Relaxed structures from a DFT study of the (10-11) twin boundary in corundum Al2O3

They can include metastable forms and reference structures, such as a clean host or a free molecule. Learned potentials proposed many of the starting structures, and made any amorphous part.

One form of the boundary (36 Al and 54 O atoms), relaxed in r2SCAN:
90
Lattice="4.7595 0 0 -2.3798 4.5445 0 -2.1879 0.5244 35.7478" pbc="T T T"
O 2.84 3.338 0.22
Al 1.189 4.106 0.583
O 2.112 0.824 0.982
Al 3.571 2.088 1.381
O 0.46 2.857 1.745
O 4.301 0.445 2.188
Al 1.191 1.214 2.547
O 2.646 2.473 2.939
Al 1.194 3.744 3.354
O -0.459 4.504 3.715
O 0.462 2.103 4.157
Al -1.197 2.865 4.498
O 2.13 4.118 4.908
Al 1.192 0.856 5.314
O 2.854 1.596 5.64
O -0.428 3.743 6.166
Al 1.21 4.463 6.521
O 0.266 1.219 6.892
Al -1.184 2.369 7.222
O 2.158 3.453 7.615
O 2.738 0.918 8.091
Al 1.008 0.179 8.303
O -0.739 3.076 8.976
Al 2.49 2.075 9.569
O 0.879 1.158 9.781
O 1.731 3.511 10.319
Al 0.133 2.769 10.617
O -1.331 1.508 11.004
Al 0.084 0.224 11.368
O -0.634 4.016 11.74
O 0.823 1.856 12.212
Al 2.477 1.098 12.571
O 1.548 4.389 12.963
Al 0.099 3.119 13.366
O -1.555 2.358 13.721
O 1.748 0.22 14.167
Al -2.285 4.002 14.522
O 1.019 2.735 14.928
Al 2.476 1.475 15.329
O -0.633 0.706 15.687
O -1.555 3.118 16.13
Al 0.096 2.35 16.492
O 1.554 1.087 16.892
Al -2.284 4.368 17.291
O 0.825 3.6 17.652
O -0.633 1.468 18.095
Al 2.476 0.701 18.457
O -1.362 3.982 18.856
Al 0.096 2.719 19.256
O 1.746 1.951 19.618
O 0.825 4.363 20.06
Al -2.284 3.594 20.418
O -0.827 2.334 20.819
Al 2.477 1.067 21.226
O -1.556 4.849 21.581
O 1.747 2.71 22.027
Al 0.092 1.95 22.382
O -1.356 0.68 22.785
Al -2.286 3.971 23.177
O -0.631 3.213 23.535
O 0.826 1.053 24.008
Al 0.107 4.845 24.38
O 1.523 3.561 24.744
Al 0.059 2.3 25.131
O -1.539 1.558 25.428
O -0.687 3.911 25.967
Al -2.298 2.994 26.179
O 0.931 1.993 26.772
Al -0.816 4.89 27.445
O -2.546 4.151 27.657
O -1.967 1.616 28.133
Al 1.376 2.7 28.525
O -0.074 3.85 28.856
Al -1.018 0.606 29.226
O 0.62 1.325 29.581
O -2.662 3.473 30.108
Al -1 4.213 30.434
O -1.938 0.95 30.84
Al 1.389 2.204 31.25
O -0.27 2.966 31.591
O 0.651 0.565 32.033
Al -1.002 1.325 32.394
O -2.455 2.596 32.809
Al -1 3.855 33.201
O -4.109 4.623 33.56
O -0.268 2.211 34.002
Al -3.379 2.981 34.367
O -1.92 4.245 34.765
Al -0.998 0.963 35.165
O -2.648 1.731 35.527

The boundary's supercell (184 Al and 276 O atoms), relaxed in r2SCAN:
460
Lattice="11.8987 -4.5445 0 4.7595 9.089 0 2.5094 -0.1748 30.3261" pbc="T T T"
O 4.295 -1.207 0.214
O 9.058 -1.206 0.236
O 1.92 3.334 0.225
O 6.675 3.338 0.214
O 11.438 3.339 0.236
O 4.3 7.879 0.225
Al 1.189 -0.434 0.559
Al 5.947 -0.44 0.571
Al 10.706 -0.434 0.599
Al 3.569 4.111 0.559
Al 8.327 4.104 0.571
Al 13.086 4.11 0.599
O 2.641 0.823 0.962
O 7.41 0.827 0.985
O 12.171 0.822 1.005
O 5.021 5.368 0.962
O 9.79 5.371 0.985
O 14.551 5.366 1.005
Al 8.337 -2.456 1.401
Al 13.083 -2.453 1.398
Al 5.955 2.085 1.372
Al 10.717 2.088 1.401
Al 15.463 2.091 1.398
Al 8.335 6.63 1.372
O 6.683 -1.686 1.744
O 4.29 2.852 1.714
O 9.063 2.858 1.744
O 6.67 7.397 1.714
O 11.44 -1.686 1.762
O 13.819 2.858 1.762
O 0.455 0.44 2.179
O 5.218 0.441 2.163
O 9.983 0.446 2.191
O 2.835 4.985 2.179
O 7.598 4.985 2.163
O 12.363 4.991 2.191
Al 3.567 1.211 2.5
Al 5.946 5.756 2.5
Al 10.711 -3.34 2.576
Al 8.332 1.209 2.562
Al 13.091 1.205 2.576
Al 10.712 5.753 2.562
O 6.874 2.469 2.943
O 9.254 7.014 2.943
O 9.259 -2.072 2.968
O 2.104 2.46 2.977
O 11.639 2.472 2.968
O 4.484 7.005 2.977
Al 5.966 -0.807 3.324
Al 10.724 -0.813 3.349
Al 3.552 3.716 3.313
Al 8.345 3.737 3.324
Al 13.103 3.732 3.349
Al 5.932 8.26 3.313
O 2.84 -0.049 3.669
O 7.589 -0.019 3.723
O 5.22 4.495 3.669
O 9.968 4.526 3.723
O 12.355 -0.036 3.755
O 14.735 4.508 3.755
O 4.323 2.095 4.099
O 6.703 6.639 4.099
O 11.465 -2.457 4.187
O 6.684 -2.423 4.165
O 9.063 2.121 4.165
O 13.845 2.087 4.187
Al 8.336 -1.638 4.543
Al 5.958 2.842 4.51
Al 10.715 2.906 4.543
Al 8.338 7.387 4.51
Al 13.1 -1.69 4.645
Al 15.48 2.855 4.645
O 5.045 -0.41 4.867
O 9.773 -0.384 4.86
O 2.639 4.127 4.879
O 7.425 4.134 4.867
O 12.153 4.16 4.86
O 5.018 8.671 4.879
Al 3.629 0.794 5.176
Al 6.009 5.339 5.175
Al 10.676 -3.69 5.335
Al 13.056 0.855 5.335
Al 8.335 0.908 5.368
Al 10.715 5.453 5.368
O 9.088 -2.876 5.693
O 2.075 1.6 5.75
O 6.674 1.626 5.714
O 11.467 1.669 5.692
O 9.054 6.171 5.714
O 4.455 6.144 5.75
O 2.852 -0.771 6.103
O 5.232 3.774 6.102
O 12.26 -0.804 6.205
O 7.616 -0.745 6.163
O 14.639 3.741 6.205
O 9.996 3.799 6.163
Al 1.203 0.084 6.327
Al 10.673 0.129 6.341
Al 3.583 4.628 6.327
Al 13.052 4.674 6.341
Al 5.974 0.02 6.436
Al 8.354 4.565 6.436
O 4.445 1.292 6.756
O 6.824 5.837 6.756
O 11.602 -3.392 6.859
O 9.291 1.24 6.87
O 13.982 1.152 6.859
O 11.671 5.784 6.87
Al 8.25 -1.936 7.443
Al 6.011 2.588 7.355
Al 10.63 2.608 7.443
Al 8.391 7.133 7.355
O 5.197 -1.129 7.519
O 7.577 3.415 7.519
O 10.1 -1.139 7.566
Al 3.038 1.838 7.626
O 12.479 3.405 7.566
O 3.031 3.505 7.563
Al 5.418 6.383 7.624
O 5.411 8.05 7.563
Al 11.78 -1.859 7.771
Al 14.16 2.685 7.771
O 6.293 1.034 8.287
O 1.617 1.148 8.35
O 11.134 1.121 8.334
O 8.673 5.579 8.287
O 3.997 5.693 8.35
O 13.514 5.665 8.334
Al 14.287 0.06 8.751
Al 9.576 0.168 8.774
Al 16.667 4.604 8.751
Al 11.956 4.712 8.774
Al 4.856 -0.062 8.878
Al 7.236 4.483 8.878
O 3.205 -0.934 9.008
O 8.002 -0.849 8.98
O 12.687 -0.834 9.021
O 5.585 3.61 9.008
O 10.382 3.695 8.98
O 15.067 3.711 9.021
O 11.224 -2.932 9.435
O 3.93 1.492 9.377
O 13.604 1.612 9.435
O 6.31 6.036 9.377
O 8.802 1.539 9.597
O 11.182 6.083 9.597
Al 7.233 0.758 9.843
Al 9.612 5.302 9.843
Al 11.97 0.801 9.878
Al 14.349 5.345 9.878
Al 2.384 0.679 9.961
Al 4.764 5.224 9.961
O 5.759 -0.487 10.327
O 10.523 -0.462 10.285
O 3.336 4.041 10.252
O 8.138 4.058 10.327
O 12.903 4.083 10.285
O 5.716 8.585 10.252
Al 4.805 2.719 10.524
Al 7.185 7.263 10.523
Al 7.206 -1.764 10.595
Al 11.958 -1.719 10.646
Al 9.586 2.78 10.595
Al 14.338 2.825 10.646
O 8.867 -2.512 11.02
O 13.583 -2.538 11.024
O 6.436 1.991 10.995
O 11.246 2.032 11.02
O 15.962 2.007 11.024
O 8.816 6.535 10.995
O 12.723 -0.098 11.447
O 15.103 4.446 11.447
O 7.923 -0.151 11.461
O 3.163 -0.138 11.451
O 5.542 4.407 11.451
O 10.303 4.393 11.461
Al 4.813 -0.932 11.847
Al 9.579 -0.879 11.816
Al 14.351 -0.908 11.833
Al 7.193 3.613 11.848
Al 16.731 3.637 11.833
Al 11.959 3.665 11.816
O 11.053 -2.145 12.215
O 3.9 2.368 12.166
O 8.646 2.377 12.218
O 13.433 2.4 12.215
O 6.279 6.912 12.166
O 11.026 6.922 12.218
Al 2.442 1.122 12.633
Al 7.204 1.099 12.609
Al 11.963 1.143 12.623
Al 9.583 5.643 12.61
Al 4.822 5.667 12.633
Al 14.343 5.688 12.623
O 12.699 -4.194 12.986
O 5.543 0.35 12.986
O 10.318 0.363 12.982
O 15.079 0.351 12.986
O 7.923 4.894 12.986
O 12.697 4.908 12.982
O 8.859 -1.775 13.427
O 13.622 -1.776 13.425
O 6.466 2.765 13.421
O 11.239 2.77 13.427
O 16.002 2.769 13.425
O 8.846 7.309 13.421
Al 11.962 -2.537 13.784
Al 4.822 1.995 13.76
Al 9.577 2.004 13.771
Al 14.342 2.008 13.784
Al 7.202 6.539 13.76
Al 11.957 6.549 13.771
O 3.365 0.739 14.179
O 8.122 0.732 14.18
O 12.891 0.74 14.18
O 5.744 5.283 14.179
O 10.502 5.277 14.18
O 15.271 5.284 14.18
Al 4.829 -0.528 14.587
Al 9.584 -0.521 14.583
Al 14.345 -0.52 14.586
Al 7.208 4.016 14.587
Al 11.964 4.024 14.583
Al 16.725 4.025 14.586
O 6.474 -1.296 14.942
O 11.239 -1.29 14.941
O 4.094 3.247 14.933
O 8.854 3.248 14.942
O 13.619 3.255 14.941
O 6.474 7.791 14.933
O 12.694 -3.422 15.394
O 5.549 1.115 15.385
O 10.313 1.121 15.384
O 15.073 1.123 15.394
O 7.929 5.659 15.385
O 12.693 5.666 15.384
Al 2.443 0.345 15.74
Al 7.204 0.346 15.743
Al 11.959 0.353 15.739
Al 4.823 4.89 15.74
Al 9.583 4.89 15.743
Al 14.339 4.898 15.739
O 3.897 -0.914 16.146
O 8.666 -0.907 16.146
O 13.423 -0.913 16.147
O 6.277 3.63 16.146
O 11.045 3.638 16.146
O 15.803 3.631 16.147
Al 4.826 2.362 16.542
Al 7.206 6.906 16.542
Al 7.211 -2.179 16.555
Al 11.965 -2.17 16.566
Al 9.591 2.365 16.555
Al 14.345 2.375 16.566
O 10.322 -2.94 16.905
O 3.166 1.601 16.901
O 7.929 1.6 16.899
O 12.702 1.605 16.905
O 5.546 6.145 16.901
O 10.308 6.144 16.899
O 6.47 -0.538 17.344
O 11.245 -0.525 17.34
O 4.089 4.019 17.34
O 8.85 4.006 17.344
O 13.624 4.02 17.34
O 6.469 8.564 17.34
Al 4.825 -1.318 17.703
Al 9.584 -1.274 17.717
Al 14.346 -1.297 17.693
Al 7.205 3.227 17.704
Al 16.726 3.247 17.693
Al 11.964 3.271 17.717
O 8.142 -2.552 18.108
O 5.735 1.97 18.111
O 10.522 1.992 18.108
O 8.115 6.514 18.111
O 12.888 -2.542 18.16
O 15.268 2.002 18.16
Al 2.437 0.733 18.493
Al 7.209 0.704 18.51
Al 11.974 0.757 18.479
Al 9.588 5.249 18.51
Al 4.816 5.277 18.493
Al 14.354 5.301 18.479
O 4.064 -0.077 18.879
O 8.865 -0.024 18.865
O 13.625 -0.037 18.875
O 6.444 4.468 18.879
O 11.244 4.521 18.865
O 16.005 4.508 18.875
O 10.352 -2.166 19.331
O 7.921 2.337 19.306
O 3.205 2.363 19.302
O 12.732 2.379 19.331
O 5.585 6.907 19.302
O 10.301 6.882 19.306
Al 4.83 1.544 19.68
Al 9.582 1.59 19.731
Al 7.21 6.089 19.68
Al 11.962 6.134 19.731
Al 11.983 -2.893 19.803
Al 14.362 1.651 19.803
O 6.264 0.287 20.041
O 11.029 0.312 19.999
O 8.644 4.831 20.041
O 13.409 4.856 19.999
O 13.452 -4.215 20.074
O 15.832 0.329 20.074
Al 4.818 -0.975 20.448
Al 14.404 -0.854 20.365
Al 7.198 3.569 20.448
Al 16.784 3.691 20.365
Al 9.555 -0.932 20.483
Al 11.935 3.612 20.483
O 7.986 -1.713 20.729
O 10.366 2.831 20.729
O 12.858 -1.666 20.949
O 5.564 2.758 20.891
O 15.238 2.878 20.949
O 7.944 7.302 20.891
O 4.101 0.659 21.305
O 8.786 0.675 21.346
O 13.583 0.76 21.319
O 6.48 5.203 21.305
O 11.166 5.219 21.346
O 15.963 5.304 21.319
Al 11.931 -0.113 21.448
Al 14.311 4.432 21.448
Al 7.212 -0.342 21.552
Al 2.501 -0.235 21.576
Al 9.591 4.202 21.552
Al 4.881 4.31 21.576
O 5.654 -1.295 21.992
O 15.171 -1.323 21.977
O 10.495 -1.209 22.039
O 8.034 3.249 21.992
O 17.551 3.221 21.977
O 12.874 3.336 22.039
Al 5.008 1.685 22.556
Al 7.388 6.229 22.556
Al 13.75 -2.013 22.702
Al 16.129 2.531 22.7
O 13.757 -3.68 22.763
O 16.136 0.865 22.763
O 6.688 0.965 22.76
O 11.591 0.954 22.808
O 9.068 5.509 22.76
O 13.971 5.499 22.808
Al 8.538 1.761 22.883
Al 10.918 6.306 22.883
Al 10.777 -2.763 22.972
Al 13.157 1.781 22.971
O 7.496 -1.415 23.456
O 9.876 3.13 23.456
O 5.186 3.217 23.468
O 7.566 7.762 23.468
O 12.343 -1.467 23.57
O 14.723 3.077 23.57
Al 10.814 -0.195 23.89
Al 13.193 4.349 23.89
Al 6.115 -0.304 23.985
Al 15.585 -0.258 23.999
Al 8.495 4.24 23.985
Al 17.965 4.286 23.999
O 4.528 0.629 24.122
O 6.908 5.173 24.122
O 9.172 0.571 24.163
O 13.935 0.596 24.224
O 11.552 5.115 24.163
O 16.315 5.141 24.224
O 10.113 -1.801 24.612
O 14.713 -1.775 24.576
O 7.7 2.701 24.634
O 12.493 2.744 24.612
O 17.093 2.77 24.577
O 10.08 7.245 24.634
Al 8.453 -1.083 24.958
Al 6.112 3.515 24.992
Al 10.833 3.462 24.958
Al 8.492 8.059 24.991
Al 13.159 -0.969 25.151
Al 15.539 3.575 25.151
O 14.149 -4.302 25.447
O 16.529 0.243 25.447
O 7.015 0.209 25.466
O 11.743 0.235 25.459
O 9.395 4.754 25.466
O 14.123 4.78 25.459
Al 3.688 1.515 25.681
Al 6.068 6.06 25.681
Al 10.829 -3.017 25.816
Al 8.452 1.464 25.783
Al 13.209 1.528 25.816
Al 10.832 6.008 25.783
O 5.323 2.283 26.139
O 7.703 6.827 26.139
O 12.465 -2.269 26.227
O 10.104 2.248 26.161
O 14.844 2.275 26.227
O 12.484 6.793 26.161
O 9.199 -0.156 26.603
O 4.433 -0.139 26.571
O 6.813 4.406 26.571
O 11.579 4.389 26.603
O 13.948 -0.126 26.657
O 16.328 4.419 26.657
Al 13.235 -3.891 27.013
Al 6.064 0.638 26.977
Al 10.822 0.632 27.002
Al 15.615 0.654 27.013
Al 8.444 5.182 26.977
Al 13.202 5.177 27.002
O 14.684 -2.635 27.349
O 17.063 1.91 27.35
O 9.914 -2.644 27.383
O 7.529 1.897 27.359
O 12.293 1.901 27.383
O 9.909 6.442 27.359
Al 6.077 3.165 27.75
Al 8.456 7.709 27.75
Al 8.455 -1.383 27.764
Al 13.221 -1.386 27.826
Al 10.835 3.161 27.764
Al 15.601 3.159 27.826
O 6.805 -0.621 28.135
O 16.333 -0.615 28.147
O 9.185 3.924 28.135
O 18.712 3.929 28.147
O 11.57 -0.615 28.163
O 13.95 3.929 28.163
O 12.498 -3.027 28.613
O 5.348 1.511 28.564
O 10.105 1.511 28.582
O 14.878 1.517 28.613
O 7.728 6.056 28.564
O 12.485 6.056 28.582
Al 3.705 2.278 28.928
Al 8.451 2.281 28.925
Al 6.084 6.823 28.928
Al 10.83 6.826 28.925
Al 10.833 -2.26 28.954
Al 13.213 2.285 28.954
O 4.617 -0.997 29.321
O 9.378 -1.002 29.341
O 6.997 3.548 29.321
O 11.758 3.543 29.341
O 14.147 -0.998 29.364
O 16.526 3.546 29.364
Al 6.082 0.259 29.727
Al 8.462 4.804 29.727
Al 10.84 0.266 29.755
Al 15.599 0.259 29.767
Al 13.22 4.81 29.755
Al 17.979 4.803 29.767
O 14.868 -3.509 30.101
O 7.729 1.031 30.09
O 12.493 1.032 30.113
O 17.248 1.035 30.102
O 10.109 5.575 30.09
O 14.873 5.576 30.112
